Relaxed point defects in Ca2Li2SbAs (Pmc21)

Each is one defect in a periodic cell, named by the atoms that it adds and removes. Nearby atoms may have rearranged, and its site needn't be the most stable one. Unless it was free, the lattice is the bulk crystal's, which may come from another functional.

As in place of one Ca atom (As9Ca15Li16Sb8, charge -3), loosely relaxed in r2SCAN+rVV10:
48
Lattice="0 8.133 -7.4188 0 -8.133 -7.4188 -8.8898 0 -7.4188" pbc="T T T"
Sb -8.881 0.927 -19.904
Ca -6.576 -0.617 -18.673
As -6.708 2.961 -16.779
Sb -8.877 -1.283 -16.578
Sb -4.402 -1.213 -16.535
Li -7.405 -3.496 -15.344
Ca -2.116 0.685 -15.053
Ca -6.647 0.353 -14.955
Ca -4.46 3.834 -14.911
Ca -8.888 3.701 -14.813
Li -8.876 -1.608 -13.656
Li -4.335 -1.442 -13.684
As -2.217 -2.908 -13.139
As -6.677 5.218 -13.139
As -6.544 -2.621 -12.99
Sb -8.884 1.278 -12.882
Sb -4.326 1.337 -12.921
Li -2.043 2.877 -12.721
Li -6.824 -5.303 -12.578
Li -6.592 2.736 -12.311
Ca -2.317 -0.594 -11.236
Ca -6.637 -0.249 -11.209
Ca -0.005 -3.773 -11.1
Ca -4.521 -3.683 -11.115
Ca -4.338 4.422 -11.115
Li -4.574 -6.559 -10.015
Li -4.316 1.559 -9.993
Li -0.007 1.549 -9.832
As -2.403 -5.266 -9.691
As -6.479 2.846 -9.681
As -2.179 2.948 -9.333
Sb -4.482 -1.211 -9.1
Li -6.716 -2.578 -8.44
Li -2.187 5.544 -8.435
Li -1.507 -3.437 -7.943
Ca -6.804 0.715 -7.613
Ca -2.228 0.346 -7.532
Ca -4.434 3.83 -7.477
As -0.051 -5.496 -7.004
Li -4.551 -1.435 -6.274
Li -0.013 6.553 -6.283
As -2.345 -2.603 -5.578
Sb -4.558 1.317 -5.499
Li -2.288 2.73 -4.904
Ca -2.248 -0.252 -3.795
Ca -0.007 -3.644 -3.717
Li 0 1.758 -2.179
Sb -0.004 -1.166 -1.714

As in place of one Ca atom (As9Ca15Li16Sb8, charge -5), loosely relaxed in r2SCAN+rVV10:
48
Lattice="0 8.133 -7.4188 0 -8.133 -7.4188 -8.8898 0 -7.4188" pbc="T T T"
Sb -8.888 0.394 -19.936
Ca -6.608 -0.77 -18.644
As -6.734 2.982 -16.873
Sb -4.344 -1.172 -16.556
Sb -8.885 -1.271 -16.465
Li -7.467 -3.499 -15.332
Ca -1.907 0.957 -14.972
Ca -6.649 0.236 -14.91
Ca -4.404 3.894 -14.92
Li -8.882 6.389 -13.832
Li -4.199 -1.361 -13.747
As -2.231 -2.998 -13.226
As -6.64 5.122 -13.228
As -6.428 -2.446 -13.082
Sb -8.885 1.308 -12.886
Sb -4.295 1.35 -12.948
Li -6.59 2.742 -12.316
Li -7.009 -5.653 -12.182
Li -1.87 2.459 -12.194
Ca -4.574 -3.693 -11.198
Ca -0.006 -3.586 -11.167
Ca -2.291 -0.756 -11.237
Ca -6.597 -0.234 -11.244
Ca -4.29 4.453 -11.201
Li -4.583 -6.547 -10.003
Li 0.001 1.467 -9.956
Li -4.313 1.58 -10.012
Li -8.878 1.775 -10.009
As -2.381 -5.216 -9.692
As -6.492 2.923 -9.694
As -2.152 2.986 -9.466
Sb -8.887 -1.054 -9.199
Sb -4.527 -1.164 -9.13
Li -6.739 -2.532 -8.471
Li -2.145 5.6 -8.473
Li -1.431 -3.509 -7.884
Ca -2.243 0.225 -7.489
Ca -6.986 0.986 -7.537
Ca 0 3.616 -7.484
Ca -4.47 3.899 -7.51
As -0.004 -4.973 -6.448
Li -0.001 -1.782 -6.331
Li -4.691 -1.337 -6.336
As -2.473 -2.387 -5.656
Sb -4.593 1.405 -5.501
Li -2.278 2.744 -4.906
Ca -0.001 -3.477 -3.886
Ca -2.286 -0.204 -3.821

As in place of one Ca atom (As9Ca15Li16Sb8, charge -2, atomic moments summing to 0.5 μB), relaxed in r2SCAN+rVV10:
48
Lattice="0 8.133 -7.4188 0 -8.133 -7.4188 -8.8898 0 -7.4188" pbc="T T T"
Sb -8.786 1.177 -20.155
Ca -6.618 -0.576 -18.687
Ca -8.865 -3.741 -18.387
Li -8.808 1.566 -17.355
As -6.625 2.951 -16.763
Sb -8.815 -1.156 -16.554
Sb -4.408 -1.246 -16.526
Li -7.768 -3.736 -15.241
Ca -6.614 0.377 -14.964
Ca -2.163 0.499 -14.966
Ca -8.803 3.737 -14.788
Ca -4.3 3.71 -14.821
Li -8.862 -1.63 -13.674
Li -8.817 6.614 -13.652
Li -4.373 -1.491 -13.634
As -2.166 -2.834 -13.112
As -6.625 5.214 -13.1
As -6.586 -2.809 -12.99
Sb -4.373 1.242 -12.851
Sb -8.824 1.254 -12.861
Li -2.119 2.742 -12.501
Li -6.654 -5.413 -12.169
Li -6.597 2.701 -12.222
Ca -2.137 -0.465 -11.263
Ca -6.602 -0.395 -11.218
Ca -8.869 -3.68 -11.112
Ca -4.435 -3.681 -11.114
Ca -4.381 4.428 -11.073
Li -4.59 -6.655 -9.975
Li -4.319 1.539 -9.979
Li -8.825 1.569 -9.851
As -2.35 -5.475 -9.834
As -6.522 2.782 -9.543
As -2.161 2.948 -9.359
Sb -4.339 -1.252 -9.088
Sb -8.825 -1.208 -9.11
Li -6.593 -2.636 -8.411
Li -2.172 5.491 -8.449
Li -1.989 -2.55 -8.2
As -1.26 -4.911 -7.691
Ca -2.16 0.544 -7.566
Ca -6.663 0.605 -7.581
Ca -4.544 3.866 -7.459
Li -4.433 -1.485 -6.239
As -2.277 -2.705 -5.509
Sb -4.435 1.313 -5.454
Li -2.157 2.775 -5.044
Ca -2.206 -0.323 -3.793

As in place of one Ca atom (As9Ca15Li16Sb8, charge -4, atomic moments summing to 0.4 μB), loosely relaxed in r2SCAN+rVV10:
48
Lattice="0 8.133 -7.4188 0 -8.133 -7.4188 -8.8898 0 -7.4188" pbc="T T T"
Sb -8.885 0.571 -19.955
Ca -6.594 -0.718 -18.658
Ca -8.889 -3.654 -18.564
As -6.725 2.976 -16.867
Sb -4.361 -1.175 -16.552
Sb -8.879 -1.29 -16.509
Li -7.458 -3.537 -15.319
Ca -1.988 0.891 -15.011
Ca -6.637 0.273 -14.946
Ca -8.888 3.65 -14.889
Ca -4.413 3.881 -14.918
Li -8.879 -1.633 -13.712
Li -4.238 -1.384 -13.734
As -2.22 -2.975 -13.205
As -6.658 5.156 -13.205
As -6.463 -2.506 -13.06
Sb -8.882 1.294 -12.9
Sb -4.308 1.342 -12.946
Li -6.592 2.738 -12.316
Li -6.906 -5.526 -12.233
Li -1.976 2.578 -12.222
Ca -4.536 -3.678 -11.176
Ca -2.29 -0.712 -11.238
Ca -6.6 -0.248 -11.248
Ca -4.328 4.463 -11.173
Li -4.572 -6.545 -10.019
Li -4.321 1.579 -10.017
Li -8.883 1.738 -9.967
Li 0.001 1.495 -9.936
As -2.376 -5.23 -9.689
As -6.503 2.895 -9.683
As -2.16 2.978 -9.456
Sb -8.888 -1.079 -9.187
Sb -4.519 -1.172 -9.129
Li -6.731 -2.541 -8.467
Li -2.158 5.593 -8.466
Li -1.446 -3.502 -7.906
Ca -6.905 0.898 -7.574
Ca -2.246 0.258 -7.515
Ca -4.461 3.884 -7.502
As -0.031 -5.147 -6.476
Li -0.008 6.45 -6.387
Li -4.645 -1.371 -6.325
As -2.429 -2.454 -5.646
Sb -4.579 1.373 -5.512
Li -2.277 2.736 -4.907
Ca -0.001 -3.513 -3.873
Ca -2.283 -0.226 -3.83

Sb in place of one Li atom (As8Ca16Li15Sb9, charge +4), loosely relaxed in r2SCAN+rVV10:
48
Lattice="0 8.133 -7.4188 0 -8.133 -7.4188 -8.8898 0 -7.4188" pbc="T T T"
Sb -8.851 1.239 -20.261
Ca -6.665 -0.504 -18.744
As -6.689 2.992 -16.802
Sb -4.433 -1.186 -16.585
Li -6.67 -2.654 -15.895
Ca -2.238 0.517 -14.953
Ca -6.66 0.453 -14.93
Ca -8.872 -4.408 -14.8
Ca -4.2 3.568 -14.708
Li -8.888 -1.547 -13.706
Li -4.431 -1.547 -13.705
As -6.666 5.155 -13.154
As -6.662 -2.894 -13.112
As -2.213 -2.913 -13.127
Sb -4.441 1.186 -12.803
Li -6.659 -5.394 -12.24
Li -6.664 2.624 -12.159
Li -2.213 2.619 -12.151
Ca -6.665 -0.511 -11.37
Ca -2.17 -0.495 -11.365
Ca -4.372 -3.717 -11.177
Ca -0.084 -3.719 -11.045
Ca -4.353 4.405 -11.044
Li -4.359 -6.586 -9.996
Li -0.097 1.547 -9.985
Li -8.854 1.599 -10.014
Li -4.492 1.594 -10.017
As -6.67 2.991 -9.473
As -2.191 -5.234 -9.399
As -2.246 2.882 -9.408
Sb -0.011 -1.176 -9.163
Sb -4.416 -1.233 -9.138
Sb -6.672 -2.711 -8.363
Li -2.19 -2.678 -8.424
Li -2.274 5.446 -8.443
Ca -6.657 0.715 -7.595
Ca -2.202 0.529 -7.537
Ca -4.466 3.726 -7.379
Ca -0.255 3.566 -7.288
Li -4.394 -1.53 -6.226
Li -0.035 6.606 -6.219
As -2.224 -2.928 -5.703
Sb -4.469 1.243 -5.416
Sb 0.001 1.179 -5.382
Li -2.214 2.618 -4.722
Ca -2.274 -0.519 -3.948
Ca -0.059 -3.728 -3.761
Sb -0.01 -1.244 -1.72

Sb in place of one Li atom (As8Ca16Li15Sb9, charge -2), loosely relaxed in r2SCAN+rVV10:
48
Lattice="0 8.133 -7.4188 0 -8.133 -7.4188 -8.8898 0 -7.4188" pbc="T T T"
Sb -8.82 1.235 -20.261
Ca -6.594 -0.527 -18.787
Ca -8.837 -3.727 -18.555
Li -8.861 1.55 -17.438
Sb -8.836 -1.25 -16.762
As -6.72 2.917 -16.839
Sb -4.414 -1.154 -16.559
Li -6.595 -2.662 -15.921
Ca -6.786 0.363 -14.953
Ca -2.189 0.697 -14.93
Ca -4.681 3.581 -14.833
Ca -8.835 3.792 -14.814
Ca -8.8 -4.2 -14.677
Li -4.378 -1.563 -13.719
Li -8.815 6.631 -13.637
As -6.415 -2.993 -13.154
As -2.168 -2.894 -13.153
As -6.6 5.233 -13.13
Sb -4.502 1.084 -12.822
Sb -8.793 1.484 -12.824
Li -6.652 -5.433 -12.142
Li -6.557 2.695 -12.084
Li -2.231 2.345 -11.901
Ca -6.831 -0.661 -11.407
Ca -2.195 -0.615 -11.335
Ca -4.398 -3.712 -11.11
Ca -4.379 4.454 -11.05
Li -4.569 -6.55 -9.974
Li -4.467 1.501 -9.996
Li -8.741 1.631 -9.897
As -2.221 -5.271 -9.549
As -6.59 2.961 -9.373
As -2.198 2.968 -9.362
Sb -4.407 -1.228 -9.145
Sb -8.858 -1.163 -9.033
Li -6.651 -2.603 -8.466
Li -2.23 -2.736 -8.407
Li -2.211 5.567 -8.414
Ca -6.606 0.528 -7.577
Ca -2.117 0.574 -7.614
Ca -4.396 3.702 -7.361
Li -4.105 -1.596 -6.234
As -2.514 -3.838 -5.847
Sb -1.124 -1.611 -5.717
Sb -4.427 1.26 -5.441
Li -2.196 2.79 -4.878
Ca -0.138 -3.64 -3.696
Ca -2.185 0.036 -3.572

Sb in place of one Li atom (As8Ca16Li15Sb9, charge -4), loosely relaxed in r2SCAN+rVV10:
48
Lattice="0 8.133 -7.4188 0 -8.133 -7.4188 -8.8898 0 -7.4188" pbc="T T T"
Ca -6.601 -0.55 -18.792
As -6.65 2.956 -16.792
Sb -4.478 -1.174 -16.533
Li -6.79 -2.502 -15.537
Ca -2.228 0.491 -15.01
Ca -6.869 0.601 -15.025
Ca -8.869 -4.432 -14.74
Ca -4.475 3.642 -14.724
Li -4.522 -1.622 -13.703
Sb -8.836 -1.522 -13.682
Li -8.874 6.633 -13.568
As -2.245 -2.855 -13.152
As -6.681 5.238 -13.148
As -6.246 -3.383 -12.936
Sb -4.544 1.116 -12.867
Sb -0.002 1.24 -12.881
Li -6.613 2.723 -12.1
Li -6.521 -5.629 -12.019
Li -2.334 2.549 -12.043
Ca -6.853 -0.655 -11.523
Ca -2.296 -0.521 -11.384
Ca -8.864 -3.617 -11.308
Ca -0.005 -3.643 -11.102
Ca -4.348 -3.684 -10.927
Ca -4.541 4.45 -10.947
Li -0.007 1.652 -10.081
Li -4.392 -6.63 -9.99
Li -4.498 1.512 -9.989
Sb -0.001 -1.088 -9.575
As -2.232 2.932 -9.375
As -2.223 -5.178 -9.332
As -6.658 2.943 -9.34
Sb -8.888 -1.232 -9.104
Sb -4.417 -1.166 -9.105
Li -6.629 -2.638 -8.466
Li -2.276 5.487 -8.495
Li -2.078 -2.526 -8.145
Ca -6.667 0.52 -7.599
Ca -2.028 0.559 -7.588
Ca -0.003 3.839 -7.397
Ca -4.4 3.621 -7.308
Li -4.424 -1.616 -6.283
As -2.611 -3.312 -5.531
Sb -4.351 1.064 -5.432
Sb -0.006 1.695 -5.305
Li -2.275 2.741 -4.687
Ca -2.02 -0.671 -4.128
Li -0.012 1.592 -2.558

Sb in place of one Li atom (As8Ca16Li15Sb9, charge -1, atomic moments summing to 0.5 μB), loosely relaxed in r2SCAN+rVV10:
48
Lattice="0 8.133 -7.4188 0 -8.133 -7.4188 -8.8898 0 -7.4188" pbc="T T T"
Sb -8.837 1.199 -20.241
Ca -6.6 -0.527 -18.752
Ca -8.846 -3.72 -18.536
Li -8.875 1.566 -17.416
As -6.703 2.913 -16.833
Sb -8.87 -1.251 -16.635
Sb -4.418 -1.165 -16.554
Li -6.599 -2.66 -15.885
Ca -6.743 0.435 -14.955
Ca -2.203 0.607 -14.935
Ca -4.642 3.598 -14.816
Ca -8.845 3.804 -14.833
Ca -8.767 -4.348 -14.726
Li -4.398 -1.563 -13.704
Li -8.827 6.622 -13.654
As -6.439 -3.037 -13.139
As -2.174 -2.885 -13.142
As -6.611 5.249 -13.126
Sb -4.491 1.121 -12.828
Sb -8.8 1.506 -12.815
Li -6.644 -5.469 -12.125
Li -6.565 2.702 -12.085
Li -2.223 2.394 -11.949
Ca -6.811 -0.647 -11.429
Ca -2.214 -0.593 -11.32
Ca -4.409 -3.718 -11.097
Ca -4.413 4.442 -11.034
Li -4.542 -6.56 -9.96
Li -4.475 1.506 -10.005
Li -8.748 1.605 -9.919
As -2.207 -5.289 -9.494
As -6.603 2.948 -9.362
As -2.207 2.984 -9.392
Sb -8.869 -1.181 -9.076
Sb -4.416 -1.227 -9.144
Li -6.652 -2.619 -8.487
Li -2.251 -2.759 -8.424
Li -2.218 5.543 -8.432
Ca -6.6 0.493 -7.563
Ca -2.193 0.655 -7.633
Ca -4.397 3.7 -7.35
Li -4.162 -1.579 -6.257
Sb -0.961 -1.536 -5.861
As -2.465 -3.668 -5.801
Sb -4.421 1.238 -5.424
Li -2.202 2.792 -4.852
Ca -0.092 -3.64 -3.733
Ca -2.183 -0.03 -3.62

Sb in place of one Ca atom (As8Ca15Li16Sb9, charge -1), loosely relaxed in r2SCAN+rVV10:
48
Lattice="0 8.133 -7.4188 0 -8.133 -7.4188 -8.8898 0 -7.4188" pbc="T T T"
Sb -8.8 1.137 -20.121
Ca -6.582 -0.563 -18.694
Ca -8.846 -3.716 -18.464
Li -8.829 1.57 -17.349
As -6.637 2.942 -16.774
Sb -8.841 -1.146 -16.603
Sb -4.395 -1.226 -16.548
Li -7.489 -3.417 -15.412
Ca -6.635 0.371 -14.97
Ca -2.198 0.538 -14.971
Ca -8.834 3.719 -14.792
Ca -4.394 3.684 -14.78
Li -4.378 -1.506 -13.652
Li -8.84 6.598 -13.688
As -2.176 -2.862 -13.137
As -6.641 5.207 -13.116
As -6.564 -2.81 -12.999
Sb -8.863 1.24 -12.867
Sb -4.403 1.214 -12.854
Li -6.642 -5.418 -12.194
Li -6.627 2.67 -12.224
Li -2.21 2.611 -12.106
Ca -2.199 -0.531 -11.288
Ca -6.631 -0.419 -11.247
Ca -8.807 -3.667 -11.072
Ca -4.444 -3.671 -11.092
Ca -4.475 4.426 -11.042
Li -4.514 -6.596 -9.972
Li -4.36 1.532 -9.986
Li -8.837 1.583 -9.964
As -2.281 -5.261 -9.681
As -6.557 2.806 -9.542
As -2.178 2.959 -9.387
Sb -8.856 -1.176 -9.117
Sb -4.398 -1.213 -9.099
Li -2.115 -2.599 -8.537
Li -2.179 5.501 -8.457
Li -6.629 -2.628 -8.418
Ca -2.179 0.534 -7.595
Ca -6.677 0.629 -7.6
Ca -4.483 3.827 -7.43
Sb -1.039 -4.759 -7.132
Li -0.002 -1.745 -6.348
Li -4.483 -1.492 -6.307
As -2.301 -2.78 -5.597
Sb -4.431 1.273 -5.453
Li -2.19 2.756 -4.961
Ca -2.197 -0.353 -3.82

Sb in place of one Ca atom (As8Ca15Li16Sb9, charge -3), loosely relaxed in r2SCAN+rVV10:
48
Lattice="0 8.133 -7.4188 0 -8.133 -7.4188 -8.8898 0 -7.4188" pbc="T T T"
Sb -8.809 1.132 -19.949
Ca -6.609 -0.585 -18.672
Ca -8.873 -3.757 -18.448
Li -8.825 1.56 -17.253
As -6.633 2.961 -16.738
Sb -8.834 -1.187 -16.543
Sb -4.436 -1.243 -16.517
Li -7.503 -3.471 -15.415
Ca -6.639 0.364 -14.939
Ca -2.175 0.386 -14.948
Ca -8.832 3.735 -14.792
Ca -4.241 3.702 -14.844
Li -4.401 -1.494 -13.631
Li -8.815 6.608 -13.648
As -2.187 -2.814 -13.146
As -6.663 5.208 -13.099
As -6.588 -2.765 -12.989
Sb -4.371 1.248 -12.872
Sb -8.856 1.273 -12.865
Li -2.14 2.764 -12.545
Li -6.59 2.712 -12.268
Li -6.679 -5.386 -12.147
Ca -2.188 -0.493 -11.229
Ca -6.62 -0.357 -11.206
Ca -4.468 -3.641 -11.098
Ca -4.38 4.451 -11.101
Li -4.571 -6.597 -9.984
Li -4.302 1.548 -9.986
Li -8.882 1.584 -9.865
As -2.394 -5.294 -9.828
As -6.447 2.834 -9.647
As -2.16 2.935 -9.329
Sb -8.845 -1.225 -9.122
Sb -4.388 -1.219 -9.079
Li -2.186 5.477 -8.492
Li -6.609 -2.612 -8.373
Li -1.934 -2.772 -8.247
Ca -6.887 0.816 -7.597
Sb -0.745 -5.26 -7.547
Ca -2.198 0.449 -7.524
Ca -4.491 3.839 -7.468
Li -0.027 -1.737 -6.284
Li -4.542 -1.447 -6.264
As -2.38 -2.595 -5.498
Sb -4.518 1.32 -5.493
Li -2.23 2.774 -5.011
Ca -2.258 -0.273 -3.792
Ca -0.027 -3.687 -3.708

Sb in place of one Ca atom (As8Ca15Li16Sb9, charge -5), loosely relaxed in r2SCAN+rVV10:
48
Lattice="0 8.133 -7.4188 0 -8.133 -7.4188 -8.8898 0 -7.4188" pbc="T T T"
Sb -8.886 0.377 -19.95
Ca -6.587 -0.787 -18.649
Li -8.881 1.48 -17.399
As -6.739 2.981 -16.874
Sb -8.874 -1.213 -16.487
Sb -4.361 -1.186 -16.548
Li -7.339 -3.305 -15.494
Ca -2.03 0.804 -14.988
Ca -6.658 0.266 -14.901
Ca -8.886 3.612 -14.906
Ca -4.367 3.841 -14.891
Li -8.878 6.365 -13.827
Li -4.241 -1.39 -13.728
As -2.244 -2.998 -13.227
As -6.619 5.122 -13.227
As -6.452 -2.431 -13.063
Sb -8.879 1.347 -12.874
Sb -4.306 1.32 -12.926
Li -6.567 2.744 -12.311
Li -6.99 -5.692 -12.168
Li -1.897 2.392 -12.159
Ca -4.594 -3.698 -11.192
Ca -0.001 -3.641 -11.196
Ca -2.299 -0.774 -11.237
Ca -6.634 -0.201 -11.222
Ca -4.266 4.455 -11.192
Li -4.611 -6.557 -10.021
Li -4.288 1.573 -10.024
As -2.442 -5.227 -9.708
As -6.437 2.916 -9.698
Li -8.884 1.991 -9.544
As -2.141 2.981 -9.467
Sb -8.882 -1.092 -9.177
Sb -4.512 -1.179 -9.126
Li -6.717 -2.572 -8.466
Li -2.159 5.565 -8.473
Li -1.579 -3.249 -8.098
Ca -6.872 0.852 -7.555
Ca -2.225 0.26 -7.471
Ca -4.483 3.859 -7.49
Sb -0.052 -5 -6.673
Li -0.003 -1.832 -6.373
Li -4.654 -1.355 -6.328
As -2.453 -2.352 -5.638
Sb -4.587 1.383 -5.496
Li -2.297 2.747 -4.911
Ca -0.003 -3.478 -3.858
Ca -2.251 -0.154 -3.797

Sb in place of one Ca atom (As8Ca15Li16Sb9, charge -2, atomic moments summing to 0.4 μB), loosely relaxed in r2SCAN+rVV10:
48
Lattice="0 8.133 -7.4188 0 -8.133 -7.4188 -8.8898 0 -7.4188" pbc="T T T"
Sb -8.798 1.126 -20.048
Ca -6.592 -0.582 -18.677
Ca -8.861 -3.738 -18.456
Li -8.823 1.567 -17.314
As -6.637 2.956 -16.757
Sb -8.841 -1.164 -16.573
Sb -4.423 -1.235 -16.524
Li -7.486 -3.438 -15.428
Ca -6.64 0.368 -14.954
Ca -2.193 0.449 -14.955
Ca -8.832 3.729 -14.795
Ca -4.298 3.696 -14.797
Li -8.825 6.604 -13.667
Li -4.395 -1.503 -13.64
As -2.184 -2.837 -13.144
As -6.65 5.209 -13.108
As -6.584 -2.792 -12.997
Sb -4.387 1.224 -12.861
Sb -8.86 1.258 -12.863
Li -2.175 2.687 -12.279
Li -6.664 -5.405 -12.167
Li -6.605 2.694 -12.247
Ca -2.192 -0.512 -11.258
Ca -6.628 -0.381 -11.229
Ca -8.866 -3.665 -11.105
Ca -4.466 -3.657 -11.094
Ca -4.426 4.453 -11.067
Li -4.552 -6.602 -9.971
Li -4.327 1.543 -9.995
Li -8.863 1.595 -9.884
As -2.349 -5.292 -9.771
As -6.504 2.81 -9.594
As -2.167 2.944 -9.376
Sb -8.845 -1.193 -9.117
Sb -4.392 -1.215 -9.088
Li -2.182 5.491 -8.476
Li -6.614 -2.624 -8.391
Li -2.054 -2.644 -8.385
Ca -2.187 0.504 -7.561
Ca -6.749 0.703 -7.59
Ca -4.487 3.837 -7.454
Sb -0.888 -5.027 -7.415
Li -0.028 -1.763 -6.327
Li -4.494 -1.471 -6.27
As -2.341 -2.695 -5.528
Sb -4.47 1.306 -5.47
Li -2.207 2.769 -4.988
Ca -2.234 -0.317 -3.802

Sb in place of one Ca atom (As8Ca15Li16Sb9, charge -4, atomic moments summing to 0.4 μB), relaxed in r2SCAN+rVV10:
48
Lattice="0 8.133 -7.4188 0 -8.133 -7.4188 -8.8898 0 -7.4188" pbc="T T T"
Sb -8.874 0.545 -19.947
Ca -6.566 -0.747 -18.666
Ca -8.885 -3.71 -18.581
Li -8.876 1.508 -17.368
As -6.723 2.979 -16.864
Sb -8.866 -1.24 -16.532
Sb -4.375 -1.197 -16.548
Li -7.338 -3.341 -15.469
Ca -2.081 0.76 -15.019
Ca -6.646 0.283 -14.93
Ca -8.879 3.644 -14.893
Ca -4.381 3.825 -14.891
Li -8.887 6.424 -13.797
Li -8.884 -1.693 -13.744
Li -4.267 -1.41 -13.717
As -2.225 -2.976 -13.211
As -6.637 5.146 -13.209
As -6.472 -2.486 -13.052
Sb -8.879 1.318 -12.898
Sb -4.318 1.311 -12.92
Li -6.573 2.734 -12.315
Li -6.901 -5.58 -12.19
Li -1.986 2.476 -12.155
Ca -4.556 -3.682 -11.172
Ca -2.299 -0.741 -11.236
Ca -6.635 -0.221 -11.219
Ca -4.299 4.463 -11.173
Li -4.596 -6.554 -10.032
Li -4.296 1.568 -10.024
As -2.424 -5.239 -9.715
As -6.452 2.89 -9.694
Li -8.888 1.89 -9.577
As -2.149 2.975 -9.456
Sb -8.885 -1.104 -9.163
Sb -4.487 -1.197 -9.124
Li -6.708 -2.572 -8.466
Li -2.164 5.562 -8.469
Li -1.64 -3.206 -8.123
Ca -6.832 0.805 -7.585
Ca -2.226 0.285 -7.506
Ca -4.466 3.85 -7.492
Sb -0.1 -5.114 -6.682
Li -4.623 -1.378 -6.326
As -2.426 -2.4 -5.639
Sb -4.571 1.363 -5.506
Li -2.29 2.738 -4.92
Ca -0.007 -3.498 -3.848
Ca -2.249 -0.182 -3.8

Li in place of one As atom (As7Ca16Li17Sb8, charge +2), loosely relaxed in r2SCAN+rVV10:
48
Lattice="0 8.133 -7.4188 0 -8.133 -7.4188 -8.8898 0 -7.4188" pbc="T T T"
Sb -8.828 1.301 -20.133
Ca -6.668 -0.615 -18.719
Ca -8.868 -3.731 -18.483
Li -6.682 2.533 -17.606
Sb -4.45 -1.212 -16.528
Li -6.675 -2.713 -15.891
Ca -6.674 0.322 -14.854
Ca -2.189 0.487 -14.949
Ca -4.369 3.71 -14.715
Li -4.399 -1.534 -13.679
Li -8.853 6.605 -13.657
As -2.196 -2.895 -13.114
As -6.672 -2.837 -13.083
As -6.669 5.171 -13.134
Li -6.664 -5.299 -12.872
Sb -4.436 1.209 -12.823
Li -6.661 2.641 -12.159
Li -2.256 2.651 -12.135
Ca -2.247 -0.546 -11.29
Ca -4.289 -3.636 -11.15
Ca -6.668 -0.512 -11.233
Ca -4.474 4.425 -11.063
Li -8.865 1.521 -9.969
Li -4.437 1.536 -9.966
Li -4.19 -6.708 -9.929
Li -0.294 1.419 -9.941
As -2.215 -5.25 -9.38
As -6.662 2.905 -9.354
As -2.223 2.967 -9.377
Sb -8.881 -1.255 -9.097
Sb -4.447 -1.237 -9.099
Sb -0.007 -1.229 -9.119
Li -2.223 5.495 -8.463
Li -6.659 -2.622 -8.363
Li -2.239 -2.64 -8.44
Ca -6.666 0.49 -7.589
Ca -2.251 0.503 -7.526
Ca -0.072 -4.401 -7.411
Ca -4.384 3.739 -7.408
Ca -0.083 3.741 -7.3
Li -0.046 -1.532 -6.255
Li -4.472 -1.528 -6.248
As -2.259 -2.884 -5.696
Sb -0.002 1.22 -5.407
Sb -4.509 1.303 -5.301
Li -2.19 2.642 -4.72
Ca -2.203 -0.51 -3.853
Ca -0.171 -3.631 -3.73

Li in place of one As atom (As7Ca16Li17Sb8, charge +4), relaxed in r2SCAN+rVV10:
48
Lattice="0 8.133 -7.4188 0 -8.133 -7.4188 -8.8898 0 -7.4188" pbc="T T T"
Sb -8.784 1.345 -20.125
Ca -6.672 -0.662 -18.685
Ca -8.865 -3.72 -18.408
Sb -8.875 -1.215 -16.469
Sb -4.469 -1.214 -16.47
Li -6.673 -2.761 -15.789
Ca -2.217 0.483 -14.89
Ca -6.664 0.204 -14.702
Ca -4.283 3.774 -14.578
Li -6.669 -5.194 -13.962
Li -4.391 -1.531 -13.584
Li -8.868 6.637 -13.599
As -6.669 5.136 -13.121
As -2.171 -2.841 -13.045
As -6.665 -2.926 -12.929
Sb -8.886 1.229 -12.761
Sb -4.447 1.231 -12.757
Li -6.665 2.635 -12.115
Li -2.243 2.64 -12.083
Li -6.662 -5.47 -11.657
Ca -6.672 -0.535 -11.167
Ca -2.238 -0.488 -11.221
Ca -4.23 -3.607 -11.126
Ca -4.465 4.41 -10.991
Li -4.229 -6.734 -9.95
Li -0.219 1.408 -9.934
Li -8.879 1.518 -9.878
Li -4.478 1.52 -9.871
As -2.303 -5.223 -9.332
As -2.151 2.919 -9.336
As -6.672 2.897 -9.186
Sb -8.889 -1.265 -9.051
Sb -4.452 -1.27 -9.054
Li -2.26 -2.594 -8.46
Li -2.2 5.547 -8.465
Li -6.676 -2.524 -8.229
Ca -6.669 0.371 -7.54
Ca -2.232 0.479 -7.468
Ca -0.266 -4.342 -7.367
Ca -4.181 3.796 -7.364
Ca -0.176 3.78 -7.158
Li -4.464 -1.499 -6.18
Li -0.044 -1.534 -6.168
As -2.276 -2.84 -5.634
Sb -4.547 1.347 -5.29
Li -2.192 2.639 -4.659
Ca -2.213 -0.489 -3.802
Ca -0.218 -3.605 -3.708

Li in place of one As atom (As7Ca16Li17Sb8, charge -2, atomic moments summing to 0.6 μB), relaxed in r2SCAN+rVV10:
48
Lattice="0 8.133 -7.4188 0 -8.133 -7.4188 -8.8898 0 -7.4188" pbc="T T T"
Ca -6.686 -0.398 -18.664
Ca -8.868 -3.712 -18.496
Li -6.684 2.899 -16.85
Sb -4.431 -1.249 -16.554
Li -6.681 -2.665 -15.896
Ca -6.683 0.485 -15.024
Ca -2.254 0.527 -15.031
Ca -8.876 3.695 -14.798
Ca -4.458 3.69 -14.767
Li -4.437 -1.551 -13.706
Li -8.873 6.597 -13.685
As -6.671 -2.921 -13.169
As -2.219 -2.927 -13.107
As -6.668 5.247 -13.039
Sb -0.034 1.222 -12.885
Sb -8.887 1.186 -12.797
Sb -4.445 1.179 -12.799
Li -6.673 -5.467 -12.297
Li -6.662 2.638 -12.187
Li -2.242 2.648 -12.147
Ca -6.668 -0.619 -11.269
Ca -2.238 -0.542 -11.306
Ca -4.467 4.44 -11.07
Ca -4.438 -3.691 -11.046
Li -4.374 -6.637 -10
Li -8.887 1.531 -9.981
Li -0.099 1.475 -10.033
Li -4.438 1.555 -9.978
As -2.196 -5.217 -9.408
As -6.669 2.929 -9.401
As -2.246 2.957 -9.408
Sb -0.036 -1.281 -9.127
Sb -4.418 -1.138 -9.107
Li -2.255 -2.658 -8.424
Li -6.629 -2.547 -8.362
Li -2.211 5.468 -8.45
Ca -6.662 0.551 -7.601
Ca -2.172 0.571 -7.615
Ca -0.02 -4.426 -7.399
Ca -4.432 3.705 -7.394
Li -0.006 -1.552 -6.276
Li -4.448 -1.52 -6.26
As -2.237 -2.929 -5.677
Sb -4.423 1.236 -5.456
Li -2.206 2.652 -4.726
Ca -2.212 -0.525 -3.874
Ca -0.015 -3.711 -3.646
Sb -0.013 -1.203 -1.704
